Relaxed structures: amorphous SiO2/HfO2 with an oxide layer of 50% P and 50% Sn

Each slab has the added oxide between SiO2 below and HfO2 above. Learned potentials melted, quenched and relaxed it. DFT then relaxed only its middle, for up to 12 steps.

A slab (Hf24O114P4Si24Sn4), relaxed in r2SCAN:
170
Lattice="10.5 0 0 0 10.5 0 0 0 30" pbc="T T F"
O 3.696 0.195 5.296
O 1.957 2.213 5.334
O 0.95 10.071 5.383
O 6.264 9.827 5.497
O 7.103 7.134 5.67
O 8.821 9.131 5.68
Si 2.177 0.62 5.757
O 6.562 4.452 5.764
O 9.173 5.46 5.76
O 1.336 4.87 5.851
O 0.394 7.495 6.011
O 3.919 3.954 6.109
Si 7.304 8.705 6.125
Si 5.102 0.3 6.153
Si 2.313 3.588 6.2
Si 7.601 5.665 6.207
Si 10.387 9.056 6.167
O 5.554 1.892 6.273
Si 0.138 5.901 6.361
Si 5.445 3.518 6.567
O 2.238 0.575 7.365
O 4.855 10.169 7.637
O 2.057 3.175 7.748
O 6.982 8.707 7.738
O 10.259 9.547 7.71
O 7.612 5.646 7.829
O 0.058 5.784 7.976
O 5.776 3.847 8.157
Si 1.889 1.726 8.432
O 4.657 7.613 8.542
Si 5.565 8.991 8.503
O 0.335 1.472 8.829
Si 6.919 4.729 8.961
Si 10.296 10.442 9.039
O 2.727 6.08 9.16
Si 1.175 5.51 9.352
O 8.739 10.417 9.601
O 2.882 1.315 9.656
O 5.816 5.719 9.739
Si 4.319 6.495 9.668
O 7.989 3.933 9.807
O 6.131 9.517 9.893
O 6.789 1.59 10.013
O 1.608 4.034 10.068
Si 7.293 0.062 10.341
O 0.556 9.919 10.404
O 0.278 6.081 10.612
Si 7.429 2.811 10.844
O 4.187 4.393 11.038
O 4.071 7.303 11.051
Si 3.24 1.051 11.218
Si 2.662 3.905 11.32
O 4.696 0.533 11.528
O 8.675 2.183 11.593
O 2.742 2.41 11.907
O 6.521 3.607 11.878
P 0.777 10.336 11.902
O 7.206 10.343 11.951
O 2.315 10.383 11.955
Si 10.336 5.713 12.153
O 0.312 1.268 12.275
Si 5.255 4.49 12.333
O 10.203 4.088 12.426
O 2.229 4.856 12.503
O 9.033 6.586 12.622
Si 4.628 7.353 12.581
Si 9.768 2.537 12.686
O 5.611 6.043 12.665
Si 5.715 10.368 12.668
O 0.24 9.281 12.796
O 5.268 8.803 12.911
O 0.831 6.502 13.266
O 4.571 3.768 13.584
O 3.381 7.053 13.582
Si 2.302 5.856 13.777
O 5.691 0.901 13.866
Sn 9.806 7.849 13.986
O 9.28 2.274 14.179
O 8.635 9.223 14.693
Sn 5.261 2.536 14.947
O 7.09 3.298 14.874
O 2.375 5.085 15.135
P 8.383 2.664 15.475
O 0.194 7.342 15.625
O 5.388 9.656 15.935
O 7.852 1.288 16.017
O 3.942 1.665 16.06
O 0.001 0.922 16.284
O 9.104 3.568 16.363
O 5.959 7.179 16.397
Sn 8.929 10.146 16.403
O 4.837 4.328 16.465
O 1.362 2.934 16.869
P 5.964 8.643 16.886
O 2.551 8.864 16.86
Hf 2.785 4.333 16.999
Hf 3.702 10.473 17.161
Hf 1.09 7.664 17.313
P 0.793 1.625 17.405
O 7.412 8.988 17.362
Sn 5.818 5.598 17.678
O 1.95 5.901 17.683
O 9.913 9.008 17.698
O 1.909 0.708 17.845
O 5.037 8.815 18.117
O 10.403 1.901 18.632
O 6.746 4.166 18.687
O 4.244 0.979 18.824
O 3.651 3.728 18.901
O 4.32 6.238 18.883
O 6.939 1.404 19.004
O 7.147 6.627 18.954
O 10.483 6.978 19.016
Hf 8.704 7.943 19.082
Hf 5.439 2.654 19.338
Hf 4.49 8.071 19.968
O 2.871 9.175 20.034
O 8.407 9.416 20.197
O 1.383 4.134 20.394
Hf 0.041 2.531 20.515
O 9.194 4.249 20.466
Hf 3.592 5.069 20.521
Hf 3.511 0.411 20.639
Hf 7.189 0.354 20.624
Hf 7.312 5.204 20.56
Hf 0.236 5.758 20.61
O 5.473 9.595 20.666
O 5.449 4.168 20.814
O 1.842 1.53 21.044
O 2.111 6.548 21.02
O 8.796 6.735 20.991
O 5.296 1.591 21.105
O 8.867 1.588 21.139
O 5.289 6.673 21.156
O 0.135 0.246 22.738
O 3.632 0.246 22.737
O 7.136 0.247 22.737
O 0.136 5.495 22.736
O 3.639 5.497 22.737
O 7.141 5.496 22.734
O 0.139 2.774 22.936
O 3.64 2.774 22.937
O 7.142 2.775 22.934
O 0.139 8.024 22.932
O 3.639 8.025 22.932
O 7.138 8.024 22.929
Hf 1.888 1.662 23.223
Hf 5.392 1.664 23.222
Hf 8.889 1.662 23.224
Hf 1.889 6.913 23.219
Hf 5.388 6.913 23.217
Hf 8.889 6.912 23.216
Hf 0.139 4.248 24.324
Hf 3.64 4.248 24.324
Hf 7.142 4.252 24.322
Hf 0.137 9.499 24.322
Hf 3.638 9.5 24.322
Hf 7.137 9.497 24.321
O 1.886 0.294 24.696
O 5.386 0.295 24.694
O 8.887 0.295 24.698
O 5.393 3.104 24.748
O 8.89 3.105 24.748
O 1.89 5.543 24.692
O 5.392 5.545 24.691
O 8.889 5.547 24.695
O 1.888 8.353 24.744
O 5.389 8.353 24.745
O 8.886 8.354 24.741
O 1.889 3.102 24.751

A slab (Hf24O114P4Si24Sn4), relaxed in r2SCAN:
170
Lattice="10.5 0 0 0 10.5 0 0 0 30" pbc="T T F"
O 6.327 1.685 5.435
O 8.274 3.358 5.354
O 5.627 4.313 5.669
O 10.084 5.055 5.763
O 4.597 10.316 5.795
O 1.891 0.118 5.894
Si 6.782 3.162 5.926
O 0.167 2.249 6.068
Si 9.652 3.538 6.21
O 1.067 7.062 6.216
O 9.02 7.674 6.235
O 9.786 10.264 6.195
O 7.184 9.766 6.298
Si 5.993 0.391 6.363
O 3.271 8.268 6.435
O 3.303 5.57 6.51
Si 3.222 9.884 6.516
Si 0.534 0.724 6.598
Si 10.114 6.482 6.573
Si 8.67 9.215 6.726
Si 4.653 4.762 6.935
Si 2.508 6.942 6.928
O 6.888 3.154 7.554
O 4.352 3.371 7.771
O 9.363 3.619 7.793
O 5.704 0.952 7.887
O 5.41 5.811 7.901
O 3.261 10.345 8.068
O 0.81 0.624 8.227
O 9.987 6.098 8.165
O 8.748 9.251 8.347
Si 5.638 2.513 8.36
O 2.224 7.022 8.52
Si 9.175 4.836 8.832
O 6.569 7.898 8.845
Si 2.168 0.381 9.117
O 7.698 5.417 9.096
Si 6.348 6.304 9.101
O 2.683 1.889 9.515
Si 7.689 8.937 9.502
O 2.381 4.548 9.731
O 5.893 2.281 9.917
Si 2.132 6.164 9.927
O 7.118 10.309 10.205
O 9.599 4.516 10.363
Si 2.546 3.132 10.518
O 8.665 8.191 10.533
O 2.052 9.996 10.468
O 4.58 10.391 10.451
Si 5.908 0.797 10.643
O 5.857 6.014 10.64
O 0.787 6.298 10.814
O 3.218 6.791 10.919
O 1.177 2.744 11.357
O 3.794 3.2 11.543
Si 3.346 10.115 11.474
Si 10.134 5.467 11.58
Si 8.509 8.012 12.124
O 5.773 1.342 12.181
Si 6.114 6.345 12.214
O 6.914 7.76 12.307
O 9.308 6.601 12.395
O 3.618 8.851 12.392
O 3.204 0.872 12.475
Si 3.357 7.261 12.464
O 9.749 1.797 12.641
Si 4.325 2.055 12.604
P 0.382 2.797 12.688
O 10.446 4.315 12.748
O 8.989 9.352 12.875
O 4.702 6.521 12.979
O 6.986 5.261 13.107
O 2.09 7.033 13.426
O 1.324 2.524 13.854
Sn 8.779 0.426 14.025
O 4.447 2.662 14.048
O 7.768 2.022 14.458
Si 7.011 5.441 14.746
O 7.203 7.065 14.856
O 10.375 0.397 15.213
Sn 6.023 2.595 15.242
O 5.78 4.597 15.299
Sn 1.839 7.645 15.29
O 8.067 9.397 15.509
O 2.899 9.188 15.741
O 5.609 0.821 15.83
Sn 1.176 1.869 15.781
O 8.234 4.845 15.754
P 7.047 8.284 15.835
O 5.608 8.722 15.757
O 0.067 8.07 15.894
O 2.544 5.933 15.974
O 1.119 3.856 16.123
O 2.898 1.318 16.634
Hf 4.36 10.146 16.696
P 2.051 4.821 16.912
Hf 10.145 9.623 17.101
O 6.927 3.126 17.176
P 8.122 4.156 17.163
O 7.362 7.666 17.194
O 9.409 3.433 17.433
O 3.244 3.997 17.365
O 0.367 1.172 17.52
O 1.279 5.465 18.07
O 7.86 5.134 18.309
O 1.066 9.18 18.336
O 4.867 1.069 18.391
O 4.871 9.08 18.441
O 8.665 9.543 18.419
Hf 3.133 2.25 18.518
O 4.912 6.307 18.626
Hf 6.261 7.649 18.887
Hf 10.147 2.296 19.076
O 8.238 1.626 19.191
Hf 6.346 2.279 19.26
O 1.523 3.144 19.389
O 4.505 3.31 19.541
O 2.802 0.718 19.874
Hf 1.119 5.075 20.103
Hf 4.873 5.168 20.218
O 10.023 6.253 20.221
Hf 1.27 9.734 20.208
Hf 4.622 10.168 20.175
Hf 8.408 10.269 20.235
O 10.345 0.771 20.282
Hf 8.359 5.271 20.38
O 6.677 6.36 20.46
O 6.535 8.917 20.529
O 6.271 0.877 20.589
O 6.699 3.749 20.634
O 9.848 3.715 20.591
O 2.971 5.498 20.551
O 3.077 8.841 20.753
O 9.948 8.907 20.79
O 1.268 4.776 22.363
O 4.769 4.78 22.365
O 8.26 4.781 22.366
O 1.268 10.025 22.359
O 4.769 10.029 22.36
O 8.259 10.029 22.36
O 1.271 2.25 22.554
O 4.773 2.252 22.56
O 8.27 2.253 22.558
O 1.27 7.499 22.556
O 4.77 7.502 22.56
O 8.269 7.502 22.558
Hf 3.021 3.365 22.846
Hf 6.52 3.37 22.849
Hf 10.021 3.365 22.846
Hf 3.022 8.614 22.843
Hf 6.52 8.619 22.846
Hf 10.021 8.614 22.842
Hf 1.271 0.778 23.942
Hf 4.771 0.779 23.945
Hf 8.269 0.78 23.944
Hf 1.27 6.029 23.946
Hf 4.771 6.03 23.95
Hf 8.269 6.031 23.949
O 3.02 4.734 24.319
O 6.518 4.737 24.327
O 10.019 4.735 24.317
O 3.02 9.984 24.314
O 6.519 9.986 24.322
O 10.018 9.984 24.311
O 3.02 1.925 24.372
O 6.522 1.927 24.372
O 10.022 1.925 24.371
O 3.02 7.177 24.373
O 6.522 7.178 24.374
O 10.021 7.177 24.372

A slab (Hf24O114P4Si24Sn4), relaxed in r2SCAN:
170
Lattice="10.5 0 0 0 10.5 0 0 0 30" pbc="T T F"
O 10.432 10.447 5.079
O 2.629 0.649 5.18
O 0.204 5.222 5.177
O 7.85 9.579 5.203
O 2.8 4.302 5.297
O 0.784 2.546 5.358
O 5.471 4.987 5.409
O 8.093 5.905 5.368
O 9.876 7.841 5.531
O 6.049 7.687 5.562
O 5.212 10.276 5.576
Si 1.084 0.961 5.661
Si 1.238 4.073 5.758
Si 9.383 9.387 5.772
O 4.524 2.376 5.893
Si 6.55 6.152 5.875
Si 9.622 6.257 5.878
Si 4.026 0.804 6.049
Si 4.257 4.004 5.992
Si 6.425 9.243 5.96
O 1.032 0.646 7.249
O 1.184 4.244 7.37
O 9.28 9.691 7.378
O 4.113 4.438 7.55
O 6.723 6.075 7.47
O 9.85 6.064 7.497
O 3.598 0.367 7.582
O 6.734 9.429 7.562
Si 8.024 10.09 8.326
Si 2.177 0.593 8.371
O 7.815 1.216 8.416
Si 0.467 5.274 8.39
O 5.628 2.714 8.696
Si 4.691 3.998 8.985
Si 6.37 6.403 8.988
O 1.474 6.342 9.123
O 1.851 9.726 9.201
Si 6.914 2.099 9.445
O 5.352 7.634 9.366
O 2.415 1.684 9.503
O 10.391 4.367 9.608
O 5.631 5.12 9.608
O 7.764 9.387 9.76
O 7.712 6.516 9.887
O 3.564 3.789 10.093
O 7.767 3.261 10.2
O 10.055 9.388 10.452
O 6.377 1.117 10.61
Si 1.135 9.486 10.61
Si 1.9 6.607 10.685
Si 2.841 2.539 10.829
O 3.496 6.534 10.882
Si 4.751 7.543 10.887
Si 8.621 9.227 11.114
Si 0.38 4.175 11.155
O 1.566 8.081 11.241
O 1.446 3.031 11.429
Si 7.46 6.591 11.5
O 1.365 0.203 11.641
O 1.059 5.579 11.606
O 4.376 8.976 11.574
Si 8.068 3.64 11.761
O 5.934 6.989 11.834
O 8.419 7.836 11.936
O 9.646 3.67 12.039
Si 6.971 0.973 12.1
O 3.736 2.024 12.059
O 8.248 10.461 12.109
O 7.629 5.14 12.171
O 7.415 2.436 12.647
O 5.78 0.329 12.968
Si 4.679 9.606 13.034
Sn 1.355 0.05 13.555
O 3.349 10.371 13.598
Sn 3.9 1.962 14.083
O 5.109 3.544 14.147
O 5.194 8.661 14.214
O 1.708 1.816 14.336
O 0.463 9.153 14.486
O 5.029 0.792 15.431
O 7.867 10.389 15.561
O 1.867 6.944 15.718
O 7.195 5.375 15.751
Hf 6.073 9.523 15.795
Sn 5.514 4.316 15.875
O 9.991 1.141 15.971
O 3.358 2.639 16.04
O 4.119 5.784 16.055
O 6.751 7.739 16.348
Sn 1.493 1.837 16.443
Hf 1.098 8.778 16.372
O 2.118 10.421 16.45
P 8.928 0.254 16.617
P 2.942 6.497 16.711
O 0.502 3.587 16.769
P 7.321 6.432 16.91
O 9.655 9.425 17.045
O 5.942 2.945 17.244
Hf 4.583 1.457 17.329
O 8.754 6.626 17.368
O 3.35 7.857 17.382
O 5.476 10.067 17.664
O 8.201 0.829 17.844
O 2.312 5.611 17.796
O 8.665 3.43 17.941
P 10.161 3.339 18.035
O 6.36 5.871 17.985
O 2.784 1.704 18.303
O 0.178 1.9 18.446
O 0.996 8.338 18.4
Hf 9.376 8.114 18.931
O 7.438 8.418 18.934
Hf 7.246 2.195 19.22
O 0.111 4.317 19.155
O 5.189 1.751 19.347
Hf 2.813 8.306 19.397
O 4.045 4.559 19.62
Hf 5.897 9.289 19.647
Hf 2.157 4.924 19.669
O 4.692 7.48 19.673
O 3.869 9.964 19.799
Hf 5.658 5.659 19.934
O 7.006 4.055 19.955
O 9.753 6.56 20.048
O 9.574 9.784 20.042
Hf 3.35 1.421 20.169
Hf 10.299 0.998 20.251
O 6.963 0.26 20.527
O 8.881 2.466 20.471
O 2.068 6.752 20.477
O 1.661 0.136 20.582
O 2.026 3.056 20.571
Hf 8.872 4.9 20.567
O 7.392 6.427 20.8
O 5.58 8.733 21.931
O 0.19 4.942 22.055
O 5.43 5.436 22.111
O 0.307 1.498 22.243
O 5.634 1.633 22.346
O 2.899 5.136 22.348
O 0.406 8.53 22.337
O 2.822 8.598 22.289
O 2.839 1.48 22.434
Hf 1.999 3.344 22.576
O 8.094 4.837 22.638
Hf 1.792 6.799 22.595
Hf 6.826 10.293 22.582
Hf 1.71 10.295 22.659
Hf 7.035 6.663 22.765
O 8.07 8.689 22.809
O 8.145 1.204 23.234
Hf 6.946 3.142 23.724
Hf 4.309 8.571 23.703
Hf 9.673 5.022 23.822
Hf 4.428 5.272 23.857
Hf 9.731 8.364 23.86
Hf 4.361 1.385 23.956
Hf 9.906 1.685 23.955
O 3.585 3.349 24.026
O 0.669 3.348 24.102
O 5.657 7.101 24.14
O 0.479 6.774 24.164
O 3.166 6.889 24.193
O 5.604 10.108 24.152
O 8.539 6.714 24.283
O 3.054 10.232 24.265
O 0.077 10.259 24.308
O 6.117 4.628 24.644
O 8.757 3.294 24.664
O 5.887 2.075 24.964

A slab (Hf24O114P4Si24Sn4), relaxed in r2SCAN:
170
Lattice="10.5 0 0 0 10.5 0 0 0 30" pbc="T T F"
O 8.019 7.15 5.265
O 6.321 9.27 5.371
O 5.318 6.712 5.517
O 8.17 0.663 5.721
O 4.869 4.063 5.658
Si 6.573 7.713 5.843
O 5.598 1.404 5.892
O 0.346 6.641 5.912
O 3.066 2.214 6.071
Si 6.651 0.181 6.157
O 2.818 5.676 6.164
O 0.367 1.914 6.309
Si 4.449 5.534 6.258
Si 9.285 6.987 6.304
Si 4.62 2.615 6.39
O 8.524 3.012 6.49
Si 9.27 1.555 6.586
O 1.88 10.378 6.636
Si 1.857 1.486 6.868
Si 1.638 6.504 6.914
O 9.398 8.479 6.956
O 8.886 5.684 7.186
O 2.342 7.92 7.234
O 6.735 7.722 7.463
Si 8.494 4.187 7.602
O 6.513 10.289 7.756
O 9.37 0.597 7.909
O 4.791 5.529 7.853
Si 1.972 9.331 7.869
O 4.869 2.918 7.992
Si 9.541 9.507 8.212
O 7.057 4.287 8.303
O 1.124 5.967 8.381
O 2.27 1.735 8.456
O 9.59 3.572 8.63
Si 5.484 4.293 8.647
Si 6.81 8.898 8.573
O 0.569 9.319 8.705
O 3.149 9.835 8.861
O 8.334 9.053 9.186
O 2.564 4.046 9.577
Si 2.003 5.594 9.719
Si 1.908 2.537 9.841
O 3.02 6.865 9.925
O 5.93 8.559 9.885
Si 9.564 3.56 10.239
O 5.318 3.97 10.237
Si 3.481 0.187 10.255
O 4.771 1.234 10.436
O 0.499 2.888 10.536
O 9.171 5.107 10.519
O 2.327 1.239 10.781
O 8.515 2.689 11.1
O 1.137 5.562 11.068
Si 5.032 2.678 11.227
O 3.592 9.406 11.236
O 7.385 6.854 11.284
Si 3.311 7.802 11.252
Si 6.133 7.853 11.349
Si 8.534 5.847 11.8
O 4.726 7.168 11.768
O 3.703 3.111 12.111
O 1.974 7.712 12.166
O 6.246 2.553 12.284
Si 0.938 6.494 12.382
Si 7.78 3.056 12.525
O 9.812 6.629 12.491
O 6.412 8.968 12.498
O 7.855 4.693 12.707
O 1.609 5.635 13.605
O 8.02 10.272 13.671
O 8.489 2.446 13.807
Sn 2.905 2.544 13.78
P 7.131 9.054 13.88
O 7.847 7.678 14.047
O 1.099 3.305 14.157
O 0.405 0.347 14.31
O 0.497 7.972 14.444
O 3.423 0.776 14.53
P 0.984 4.773 14.749
Sn 9.079 0.957 14.935
O 10.044 5.201 14.945
O 6.131 9.261 14.976
Si 0.402 9.451 15.131
Sn 9.342 7.219 15.306
O 4.076 2.93 15.383
O 9.37 9.381 15.745
P 3.973 1.432 15.908
O 1.88 4.863 15.951
O 5.345 0.887 16.297
O 3.702 8.923 16.312
O 1.36 9.496 16.419
O 9.252 1.635 16.72
O 2.907 1.29 16.95
Sn 5.539 9.336 16.948
O 9.184 6.841 17.129
O 2.153 7.237 17.237
P 2.46 8.718 17.171
O 6.138 7.531 17.257
Hf 2.299 5.3 17.931
O 1.669 3.451 18.43
O 4.212 5.091 18.567
O 2.49 9.343 18.552
O 4.902 10.136 18.643
Hf 9.224 1.342 18.694
O 7.683 10.42 18.694
O 7.487 2.47 18.821
O 7.684 5.134 18.767
O 0.608 0.597 18.872
O 0.619 5.681 18.935
Hf 5.946 6.337 18.878
Hf 2.386 1.601 19.015
O 4.299 2.336 19.005
Hf 9.232 6.509 19.076
Hf 5.977 1.3 19.367
O 7.482 7.485 19.748
O 4.827 7.558 19.846
O 9.817 8.331 19.758
O 9.66 2.909 19.97
Hf 7.702 3.879 20.343
Hf 0.847 9.497 20.324
Hf 4.177 3.917 20.42
Hf 0.797 4.149 20.373
Hf 3.93 9.125 20.372
Hf 7.904 9.303 20.369
O 2.563 0.28 20.704
O 2.354 2.777 20.682
O 5.944 5.217 20.739
O 9.427 0.143 20.798
O 5.986 2.707 20.831
O 2.56 5.255 20.762
O 9.409 5.331 20.83
O 2.247 8.196 20.766
O 6.075 10.382 20.854
O 0.726 4.197 22.472
O 4.222 4.199 22.474
O 7.731 4.201 22.474
O 0.722 9.448 22.467
O 4.231 9.45 22.468
O 7.726 9.451 22.467
O 0.73 1.477 22.655
O 4.225 1.477 22.66
O 7.727 1.476 22.66
O 0.727 6.723 22.665
O 4.226 6.725 22.662
O 7.725 6.726 22.663
Hf 2.476 0.359 22.946
Hf 5.976 0.36 22.948
Hf 9.478 0.357 22.947
Hf 2.476 5.606 22.957
Hf 5.975 5.609 22.954
Hf 9.476 5.607 22.957
Hf 0.729 2.941 24.053
Hf 4.226 2.942 24.055
Hf 7.729 2.942 24.053
Hf 0.726 8.192 24.051
Hf 4.227 8.194 24.051
Hf 7.726 8.197 24.052
O 2.472 4.233 24.431
O 5.977 4.235 24.425
O 9.481 4.235 24.431
O 2.474 9.483 24.414
O 5.978 9.489 24.423
O 9.475 9.487 24.422
O 2.476 1.789 24.48
O 5.976 1.795 24.476
O 9.48 1.792 24.474
O 2.479 7.043 24.483
O 5.975 7.046 24.48
O 9.474 7.045 24.48

A slab (Hf24O114P4Si24Sn4), relaxed in r2SCAN:
170
Lattice="10.5 0 0 0 10.5 0 0 0 30" pbc="T T F"
O 5.676 0.878 5.177
O 5.989 3.707 5.309
O 4.788 8.552 5.393
O 7.83 5.786 5.585
O 5.156 6.067 5.939
O -0.001 6.681 6.032
Si 5.198 10.013 5.996
Si 5.959 2.256 6.059
Si 6.423 5.077 6.085
O 2.629 6.923 6.071
Si 4.192 7.309 6.299
O 1.403 4.589 6.449
Si 8.938 6.659 6.439
O 8.448 8.192 6.432
O 2.158 2.069 6.453
O 8.978 0.225 6.667
O 7.445 2.252 6.682
O 3.774 10.405 6.665
Si 1.363 6.176 6.772
O 10.113 2.678 6.975
O 6.44 9.789 7.017
Si 1.163 3.161 7.135
Si 3.377 1.341 7.249
O 4.737 2.256 7.159
Si 8.029 9.513 7.225
Si 8.837 1.728 7.28
O 6.666 4.734 7.679
O 8.926 6.031 7.95
O 4.245 7.67 7.896
O 1.363 6.406 8.399
O 6.693 7.176 8.52
Si 7.486 5.762 8.633
O 2.813 1.052 8.746
O 1.645 3.34 8.691
O 8.263 9.516 8.835
O 8.643 1.626 8.887
Si 5.213 7.354 9.137
Si 7.835 0.447 9.678
Si 2.412 2.283 9.745
O 6.259 0.951 9.913
Si 1.147 6.432 9.979
O 5.251 8.721 9.984
O 7.771 5.131 10.092
O 4.804 6.146 10.121
O 3.888 2.358 10.534
O 10.4 7.35 10.49
O 0.884 4.968 10.588
O 2.453 7.114 10.623
O 1.233 2.302 10.87
Si 5.123 1.382 11.05
O 8.397 0.34 11.185
Si 3.754 6.486 11.35
Si 0.607 3.679 11.528
Si 8.26 4.811 11.609
Si 5.173 9.002 11.567
O 9.465 3.693 11.703
O 4.529 10.49 11.688
Si 9.877 7.364 12.015
O 3.407 5.135 12.079
O 4.372 7.742 12.225
O 6.684 9.001 12.16
O 5.876 2.117 12.306
O 8.828 6.18 12.279
O 9.295 8.784 12.4
Si 8.066 9.822 12.382
O 6.927 4.449 12.455
O 1.442 3.828 12.898
O 0.704 7.086 12.99
Si 5.946 3.432 13.253
Si 2.892 4.339 13.521
O 4.462 3.803 13.719
O 7.925 0.06 13.821
O 2.563 5.866 14.219
P 1.297 6.731 14.352
O 6.75 3.3 14.732
O 2.46 3.417 15.029
O 9.018 8.059 15.037
O 0.334 5.902 15.24
O 1.76 7.916 15.182
Sn 7.626 9.375 15.329
O 5.952 8.399 15.478
O 8.317 5 15.765
P 7.039 4.158 15.998
O 5.848 5.157 16.177
Sn 9.27 6.672 16.352
P 2.424 3.508 16.546
O 2.663 5.039 16.849
O 7.859 0.015 16.95
Sn 5.763 7.026 16.882
Hf 2.182 6.875 16.964
O 10.429 10.308 17.04
O 1.059 3.111 17.148
O 3.587 2.788 17.235
O 7.239 3.228 17.163
O 3.942 7.726 17.328
O 7.686 7.364 17.454
O 0.267 7.286 17.559
P 9.187 0.077 17.759
O 9.139 1.409 18.605
O 5.679 6.701 18.971
O 8.975 9.524 18.981
O 2.179 1.469 19.127
O 5.683 1.499 19.066
O 2.25 6.693 19.07
Hf 0.566 2.793 19.214
Hf 7.312 2.819 19.241
O 9.21 3.949 19.185
O 5.632 4.002 19.165
Hf 3.933 2.642 19.311
O 2.22 3.977 19.293
O 2.134 9.146 19.255
O 5.688 9.183 19.255
O 9.207 6.965 19.539
Hf 3.946 7.992 19.533
Sn 0.51 7.867 19.575
Hf 7.392 7.889 19.568
Hf 2.151 0.155 20.642
Hf 5.687 0.164 20.636
O 0.308 1.278 20.715
O 7.503 1.301 20.74
Hf 2.244 5.3 20.74
Hf 5.65 5.276 20.693
Hf 9.215 5.281 20.727
Hf 9.146 0.175 20.775
O 3.933 1.218 20.863
O 7.315 6.445 20.949
O 3.98 6.509 20.91
O 0.555 6.422 21.005
O 0.435 3.932 21.113
O 3.963 3.928 21.144
O 7.409 3.938 21.075
O 0.302 9.227 21.102
O 3.917 9.243 21.144
O 7.501 9.225 21.151
O 2.178 5.087 22.808
O 5.675 5.09 22.808
O 9.168 5.091 22.808
O 2.176 10.337 22.809
O 5.676 10.341 22.809
O 9.169 10.342 22.81
O 2.181 2.561 23
O 5.681 2.563 23.005
O 9.181 2.565 23.006
O 2.182 7.811 23.001
O 5.682 7.814 23.006
O 9.18 7.816 23.006
Hf 0.431 3.678 23.292
Hf 3.931 3.679 23.292
Hf 7.429 3.681 23.295
Hf 0.431 8.928 23.293
Hf 3.932 8.928 23.294
Hf 7.43 8.931 23.297
Hf 2.181 1.092 24.392
Hf 5.681 1.093 24.395
Hf 9.18 1.095 24.395
Hf 2.181 6.341 24.391
Hf 5.681 6.341 24.394
Hf 9.18 6.344 24.393
O 0.433 2.24 24.819
O 3.929 2.24 24.819
O 7.432 2.243 24.821
O 0.428 5.048 24.76
O 3.93 5.047 24.764
O 7.426 5.051 24.767
O 0.433 7.489 24.818
O 3.93 7.489 24.82
O 7.432 7.492 24.821
O 0.428 10.299 24.762
O 3.931 10.298 24.765
O 7.426 10.302 24.769
